Relaxed surfaces of Dy6HgSi2 (Immm)

Miller indices refer to the conventional cell with roughly a = 9.6 Å, b = 9.6 Å, c = 10.2 Å. A slab's termination, or an adsorbate's site, needn't be the most stable one. Unless it was free, the lattice is the bulk crystal's, which may come from another functional.

A (101) slab (48 Dy, 8 Hg and 16 Si atoms), relaxed in RPBE:
72
Lattice="8.5745 0 0 2.3714 15.9878 0 0 0 29.4625" pbc="T T F"
Hg 5.73 1.968 8.131
Dy 8.301 0.17 8.504
Si 7.541 6.599 8.542
Dy 5.134 8.245 8.562
Si 4.482 14.523 8.551
Dy 2.735 1.529 9.324
Dy 8.387 3.796 9.292
Dy 5.008 4.929 9.285
Dy 8.191 9.508 9.318
Dy 1.976 12.87 9.345
Dy 7.392 14.765 9.298
Dy 1.854 6.765 9.358
Dy 5.363 11.783 9.376
Dy 5.947 1.799 11.041
Dy 2.858 9.782 11.038
Hg 2.407 4.21 11.074
Hg 7.959 12.185 11.051
Si 0.393 1.36 11.159
Si 4.336 7.139 11.187
Si 5.86 9.356 11.19
Si 9.829 15.128 11.16
Dy 7.287 6.74 11.392
Dy 4.214 14.739 11.388
Dy 8.346 3.69 12.944
Dy 7.432 14.855 12.942
Dy 1.937 6.88 12.96
Dy 5.244 11.688 12.96
Dy 2.879 1.781 13.109
Dy 4.84 4.666 13.1
Dy 8.348 9.789 13.097
Dy 10.328 12.661 13.111
Dy 8.212 0.251 13.873
Si 5.836 1.873 13.926
Dy 5.115 8.237 13.88
Si 2.731 9.872 13.904
Hg 7.834 6.363 14.743
Hg 4.75 14.374 14.72
Si 4.376 2.876 15.536
Dy 1.999 4.498 15.59
Si 9.852 10.865 15.559
Dy 7.469 12.5 15.583
Dy 5.372 0.083 16.362
Dy 7.333 2.968 16.353
Dy 2.255 8.076 16.351
Dy 4.235 10.948 16.365
Dy 1.866 1.06 16.519
Dy 5.151 5.882 16.52
Dy 7.339 9.049 16.502
Dy 2.072 13.858 16.503
Dy 8.369 5.998 18.074
Dy 5.296 13.998 18.071
Si 1.244 3.39 18.303
Si 2.754 5.61 18.303
Si 6.723 11.381 18.272
Si 8.247 13.598 18.276
Hg 7.805 0.54 18.388
Dy 4.265 2.951 18.422
Hg 4.624 8.553 18.411
Dy 9.725 10.955 18.424
Dy 7.477 3.221 20.139
Dy 2.033 7.867 20.118
Dy 7.221 8.955 20.087
Dy 4.392 11.229 20.144
Dy 2.155 13.973 20.104
Dy 1.825 0.954 20.17
Dy 5.191 5.973 20.165
Dy 7.576 15.808 20.178
Si 8.101 6.214 20.912
Dy 7.449 12.492 20.9
Si 5.042 14.138 20.92
Dy 1.911 4.579 20.958
Hg 4.482 2.781 21.332

A (101) slab with N added as an adsorbate (48 Dy, 8 Hg, 1 N and 16 Si atoms), relaxed in RPBE with the first 57 atoms held:
73
Lattice="8.5745 0 0 2.3714 15.9878 0 0 0 29.4625" pbc="T T F"
Hg 5.73 1.968 6.881
Dy 8.301 0.17 7.254
Si 7.541 6.599 7.292
Dy 5.134 8.245 7.312
Si 4.482 14.523 7.301
Dy 8.387 3.796 8.042
Dy 5.008 4.929 8.035
Dy 7.392 14.765 8.048
Dy 2.735 1.529 8.074
Dy 1.854 6.765 8.108
Dy 8.191 9.508 8.068
Dy 5.363 11.783 8.126
Dy 1.976 12.87 8.095
Dy 5.947 1.799 9.791
Hg 2.407 4.21 9.824
Dy 2.858 9.782 9.788
Hg 7.959 12.185 9.801
Si 0.393 1.36 9.909
Si 4.336 7.139 9.937
Si 5.86 9.356 9.94
Si 9.829 15.128 9.91
Dy 7.287 6.74 10.142
Dy 4.214 14.739 10.138
Dy 8.346 3.69 11.694
Dy 1.937 6.88 11.71
Dy 5.244 11.688 11.71
Dy 7.432 14.855 11.692
Dy 8.348 9.789 11.847
Dy 2.879 1.781 11.859
Dy 4.84 4.666 11.85
Dy 10.328 12.661 11.861
Dy 8.212 0.251 12.623
Dy 5.115 8.237 12.63
Si 5.836 1.873 12.676
Si 2.731 9.872 12.654
Hg 7.834 6.363 13.493
Hg 4.75 14.374 13.47
Si 4.376 2.876 14.286
Dy 1.999 4.498 14.34
Si 9.852 10.865 14.309
Dy 7.469 12.5 14.333
Dy 5.372 0.083 15.112
Dy 7.333 2.968 15.103
Dy 2.255 8.076 15.101
Dy 4.235 10.948 15.115
Dy 1.866 1.06 15.269
Dy 5.151 5.882 15.27
Dy 7.339 9.049 15.252
Dy 2.072 13.858 15.253
Dy 8.369 5.998 16.824
Dy 5.296 13.998 16.821
Si 6.723 11.381 17.022
Si 8.247 13.598 17.026
Hg 7.805 0.54 17.138
Si 1.244 3.39 17.053
Si 2.754 5.61 17.053
Hg 4.624 8.553 17.161
Dy 4.262 2.952 17.164
Dy 9.707 10.959 17.157
Dy 2.022 7.849 18.837
Dy 2.188 14.015 18.838
Dy 1.833 0.987 18.913
Dy 7.471 3.227 18.878
Dy 5.182 5.952 18.915
Dy 7.539 15.82 18.908
Dy 7.141 9.03 19.043
Dy 4.38 11.199 19.09
Dy 1.901 4.588 19.715
Si 8.081 6.169 19.665
Si 5.041 14.221 19.671
Dy 7.4 12.399 19.788
Hg 4.478 2.806 20.079
N 6.185 10.651 20.094

A (101) slab with N added as an adsorbate (48 Dy, 8 Hg, 1 N and 16 Si atoms), relaxed in RPBE with the first 57 atoms held:
73
Lattice="8.5745 0 0 2.3714 15.9878 0 0 0 29.4625" pbc="T T F"
Hg 5.73 1.968 6.881
Dy 8.301 0.17 7.254
Si 7.541 6.599 7.292
Dy 5.134 8.245 7.312
Si 4.482 14.523 7.301
Dy 8.387 3.796 8.042
Dy 5.008 4.929 8.035
Dy 7.392 14.765 8.048
Dy 2.735 1.529 8.074
Dy 1.854 6.765 8.108
Dy 8.191 9.508 8.068
Dy 5.363 11.783 8.126
Dy 1.976 12.87 8.095
Dy 5.947 1.799 9.791
Hg 2.407 4.21 9.824
Dy 2.858 9.782 9.788
Hg 7.959 12.185 9.801
Si 0.393 1.36 9.909
Si 4.336 7.139 9.937
Si 5.86 9.356 9.94
Si 9.829 15.128 9.91
Dy 7.287 6.74 10.142
Dy 4.214 14.739 10.138
Dy 8.346 3.69 11.694
Dy 1.937 6.88 11.71
Dy 5.244 11.688 11.71
Dy 7.432 14.855 11.692
Dy 8.348 9.789 11.847
Dy 2.879 1.781 11.859
Dy 4.84 4.666 11.85
Dy 10.328 12.661 11.861
Dy 8.212 0.251 12.623
Dy 5.115 8.237 12.63
Si 5.836 1.873 12.676
Si 2.731 9.872 12.654
Hg 7.834 6.363 13.493
Hg 4.75 14.374 13.47
Si 4.376 2.876 14.286
Dy 1.999 4.498 14.34
Si 9.852 10.865 14.309
Dy 7.469 12.5 14.333
Dy 5.372 0.083 15.112
Dy 7.333 2.968 15.103
Dy 2.255 8.076 15.101
Dy 4.235 10.948 15.115
Dy 1.866 1.06 15.269
Dy 5.151 5.882 15.27
Dy 7.339 9.049 15.252
Dy 2.072 13.858 15.253
Dy 8.369 5.998 16.824
Dy 5.296 13.998 16.821
Si 6.723 11.381 17.022
Si 8.247 13.598 17.026
Hg 7.805 0.54 17.138
Si 1.244 3.39 17.053
Si 2.754 5.61 17.053
Hg 4.624 8.553 17.161
Dy 4.27 2.929 17.172
Dy 9.713 10.926 17.26
Dy 2.179 14.038 18.849
Dy 1.839 0.97 18.914
Dy 7.475 3.208 18.886
Dy 5.208 5.954 18.903
Dy 7.339 8.996 18.945
Dy 4.438 11.266 18.864
Dy 7.579 15.791 18.938
Dy 1.973 7.983 18.957
N 9.353 9.797 19.134
Dy 1.896 4.553 19.715
Si 8.07 6.151 19.679
Dy 7.527 12.455 19.654
Si 5.087 14.09 19.68
Hg 4.474 2.775 20.084

A (100) slab (24 Dy, 4 Hg and 8 Si atoms), relaxed in RPBE:
36
Lattice="9.6879 0 0 0 10.315 0 0 0 24.5903" pbc="T T F"
Dy 1.773 0 7.956
Dy 7.915 0 7.956
Dy 0 3.247 8.006
Dy 0 7.068 8.006
Dy 2.906 2.707 9.759
Dy 6.781 2.707 9.759
Dy 2.906 7.608 9.759
Dy 6.781 7.608 9.759
Hg 4.844 0 9.907
Si 0 1.21 9.959
Si 1.248 5.158 9.966
Hg 4.844 5.158 10.034
Si 8.44 5.158 9.966
Si 0 9.105 9.959
Dy 0 3.271 11.918
Dy 0 7.044 11.918
Dy 1.815 0 12.018
Dy 7.873 0 12.018
Dy 3.029 5.158 12.572
Dy 6.659 5.158 12.572
Dy 4.844 1.886 12.672
Dy 4.844 8.429 12.672
Hg 0 0 14.556
Si 3.596 0 14.624
Si 6.092 0 14.624
Si 4.844 3.947 14.632
Si 4.844 6.368 14.632
Hg 0 5.158 14.684
Dy 1.937 2.451 14.832
Dy 7.75 2.451 14.832
Dy 1.937 7.864 14.832
Dy 7.75 7.864 14.832
Dy 4.844 1.91 16.584
Dy 3.071 5.158 16.634
Dy 6.617 5.158 16.634
Dy 4.844 8.405 16.584

A (100) slab with N added as an adsorbate (24 Dy, 4 Hg, 1 N and 8 Si atoms), relaxed in RPBE with the first 22 atoms held:
37
Lattice="9.6879 0 0 0 10.315 0 0 0 24.5903" pbc="T T F"
Dy 1.773 0 6.706
Dy 7.915 0 6.706
Dy 0 3.247 6.756
Dy 0 7.068 6.756
Dy 2.906 2.707 8.509
Dy 6.781 2.707 8.509
Dy 2.906 7.608 8.509
Dy 6.781 7.608 8.509
Hg 4.844 0 8.657
Si 0 1.21 8.709
Si 1.248 5.158 8.716
Si 8.44 5.158 8.716
Si 0 9.105 8.709
Hg 4.844 5.158 8.784
Dy 0 3.271 10.668
Dy 0 7.044 10.668
Dy 1.815 0 10.768
Dy 7.873 0 10.768
Dy 3.029 5.158 11.322
Dy 6.659 5.158 11.322
Dy 4.844 1.886 11.422
Dy 4.844 8.429 11.422
Hg 0 0.011 13.297
Si 4.844 6.353 13.315
Si 4.844 3.943 13.445
Hg 0 5.172 13.38
Si 3.585 10.299 13.39
Si 6.103 10.299 13.39
Dy 1.931 7.846 13.541
Dy 7.757 7.846 13.541
Dy 1.929 2.475 13.611
Dy 7.759 2.475 13.611
Dy 4.844 1.824 15.339
Dy 4.844 8.166 15.535
Dy 3.111 5.247 15.587
Dy 6.577 5.247 15.587
N 4.844 6.134 16.467

A (100) slab with N added as an adsorbate (24 Dy, 4 Hg, 1 N and 8 Si atoms), relaxed in RPBE with the first 22 atoms held:
37
Lattice="9.6879 0 0 0 10.315 0 0 0 24.5903" pbc="T T F"
Dy 1.773 0 6.706
Dy 7.915 0 6.706
Dy 0 3.247 6.756
Dy 0 7.068 6.756
Dy 2.906 2.707 8.509
Dy 6.781 2.707 8.509
Dy 2.906 7.608 8.509
Dy 6.781 7.608 8.509
Hg 4.844 0 8.657
Si 0 1.21 8.709
Si 1.248 5.158 8.716
Si 8.44 5.158 8.716
Si 0 9.105 8.709
Hg 4.844 5.158 8.784
Dy 0 3.271 10.668
Dy 0 7.044 10.668
Dy 1.815 0 10.768
Dy 7.873 0 10.768
Dy 3.029 5.158 11.322
Dy 6.659 5.158 11.322
Dy 4.844 1.886 11.422
Dy 4.844 8.429 11.422
Hg 9.664 10.291 13.28
Si 6.046 0.003 13.381
Si 5.01 3.946 13.393
Hg 9.592 5.177 13.376
Si 4.897 6.363 13.4
Si 3.545 10.293 13.384
Dy 7.673 2.42 13.524
Dy 1.888 7.82 13.599
Dy 7.72 7.908 13.551
Dy 1.825 2.422 13.761
Dy 4.864 8.413 15.32
Dy 4.67 1.89 15.426
Dy 6.813 5.208 15.351
Dy 3.134 5.013 15.525
N 2.795 2.924 15.633

A (101) slab with H added as an adsorbate (48 Dy, 1 H, 8 Hg and 16 Si atoms), relaxed in RPBE with the first 57 atoms held:
73
Lattice="8.5745 0 0 2.3714 15.9878 0 0 0 29.4625" pbc="T T F"
Hg 5.73 1.968 6.881
Dy 8.301 0.17 7.254
Si 7.541 6.599 7.292
Dy 5.134 8.245 7.312
Si 4.482 14.523 7.301
Dy 8.387 3.796 8.042
Dy 5.008 4.929 8.035
Dy 7.392 14.765 8.048
Dy 2.735 1.529 8.074
Dy 1.854 6.765 8.108
Dy 8.191 9.508 8.068
Dy 5.363 11.783 8.126
Dy 1.976 12.87 8.095
Dy 5.947 1.799 9.791
Hg 2.407 4.21 9.824
Dy 2.858 9.782 9.788
Hg 7.959 12.185 9.801
Si 0.393 1.36 9.909
Si 4.336 7.139 9.937
Si 5.86 9.356 9.94
Si 9.829 15.128 9.91
Dy 7.287 6.74 10.142
Dy 4.214 14.739 10.138
Dy 8.346 3.69 11.694
Dy 1.937 6.88 11.71
Dy 5.244 11.688 11.71
Dy 7.432 14.855 11.692
Dy 8.348 9.789 11.847
Dy 2.879 1.781 11.859
Dy 4.84 4.666 11.85
Dy 10.328 12.661 11.861
Dy 8.212 0.251 12.623
Dy 5.115 8.237 12.63
Si 5.836 1.873 12.676
Si 2.731 9.872 12.654
Hg 7.834 6.363 13.493
Hg 4.75 14.374 13.47
Si 4.376 2.876 14.286
Dy 1.999 4.498 14.34
Si 9.852 10.865 14.309
Dy 7.469 12.5 14.333
Dy 5.372 0.083 15.112
Dy 7.333 2.968 15.103
Dy 2.255 8.076 15.101
Dy 4.235 10.948 15.115
Dy 1.866 1.06 15.269
Dy 5.151 5.882 15.27
Dy 7.339 9.049 15.252
Dy 2.072 13.858 15.253
Dy 8.369 5.998 16.824
Dy 5.296 13.998 16.821
Si 6.723 11.381 17.022
Si 8.247 13.598 17.026
Hg 7.805 0.54 17.138
Si 1.244 3.39 17.053
Si 2.754 5.61 17.053
Hg 4.624 8.553 17.161
Dy 4.266 2.959 17.166
Dy 9.732 10.963 17.179
Dy 7.215 8.939 18.838
Dy 1.83 0.947 18.915
Dy 7.476 3.217 18.889
Dy 5.187 5.967 18.918
Dy 2.029 7.868 18.868
Dy 4.386 11.219 18.923
Dy 2.122 13.993 18.909
Dy 7.604 15.806 18.946
Dy 7.472 12.514 19.622
Dy 1.916 4.575 19.71
Si 8.099 6.204 19.664
Si 5.025 14.125 19.67
Hg 4.492 2.779 20.067
H 8.809 14.313 20.164

A (101) slab with OH added as an adsorbate (48 Dy, 1 H, 8 Hg, 1 O and 16 Si atoms), relaxed in RPBE with the first 57 atoms held:
74
Lattice="8.5745 0 0 2.3714 15.9878 0 0 0 29.4625" pbc="T T F"
Hg 5.73 1.968 6.881
Dy 8.301 0.17 7.254
Si 7.541 6.599 7.292
Dy 5.134 8.245 7.312
Si 4.482 14.523 7.301
Dy 8.387 3.796 8.042
Dy 5.008 4.929 8.035
Dy 7.392 14.765 8.048
Dy 2.735 1.529 8.074
Dy 1.854 6.765 8.108
Dy 8.191 9.508 8.068
Dy 5.363 11.783 8.126
Dy 1.976 12.87 8.095
Dy 5.947 1.799 9.791
Hg 2.407 4.21 9.824
Dy 2.858 9.782 9.788
Hg 7.959 12.185 9.801
Si 0.393 1.36 9.909
Si 4.336 7.139 9.937
Si 5.86 9.356 9.94
Si 9.829 15.128 9.91
Dy 7.287 6.74 10.142
Dy 4.214 14.739 10.138
Dy 8.346 3.69 11.694
Dy 1.937 6.88 11.71
Dy 5.244 11.688 11.71
Dy 7.432 14.855 11.692
Dy 8.348 9.789 11.847
Dy 2.879 1.781 11.859
Dy 4.84 4.666 11.85
Dy 10.328 12.661 11.861
Dy 8.212 0.251 12.623
Dy 5.115 8.237 12.63
Si 5.836 1.873 12.676
Si 2.731 9.872 12.654
Hg 7.834 6.363 13.493
Hg 4.75 14.374 13.47
Si 4.376 2.876 14.286
Dy 1.999 4.498 14.34
Si 9.852 10.865 14.309
Dy 7.469 12.5 14.333
Dy 5.372 0.083 15.112
Dy 7.333 2.968 15.103
Dy 2.255 8.076 15.101
Dy 4.235 10.948 15.115
Dy 1.866 1.06 15.269
Dy 5.151 5.882 15.27
Dy 7.339 9.049 15.252
Dy 2.072 13.858 15.253
Dy 8.369 5.998 16.824
Dy 5.296 13.998 16.821
Si 6.723 11.381 17.022
Si 8.247 13.598 17.026
Hg 7.805 0.54 17.138
Si 1.244 3.39 17.053
Si 2.754 5.61 17.053
Hg 4.624 8.553 17.161
Dy 4.268 2.963 17.166
Dy 9.732 10.959 17.178
Dy 7.217 8.934 18.845
Dy 1.837 0.957 18.912
Dy 7.474 3.216 18.889
Dy 5.192 5.964 18.918
Dy 2.031 7.866 18.872
Dy 4.381 11.199 18.911
Dy 2.151 13.996 18.913
Dy 7.589 15.814 18.958
Dy 7.46 12.501 19.636
Dy 1.922 4.568 19.708
Si 8.101 6.2 19.667
Si 5.036 14.138 19.672
Hg 4.498 2.768 20.071
O 8.882 14.285 20.364
H 9.018 14.555 21.289
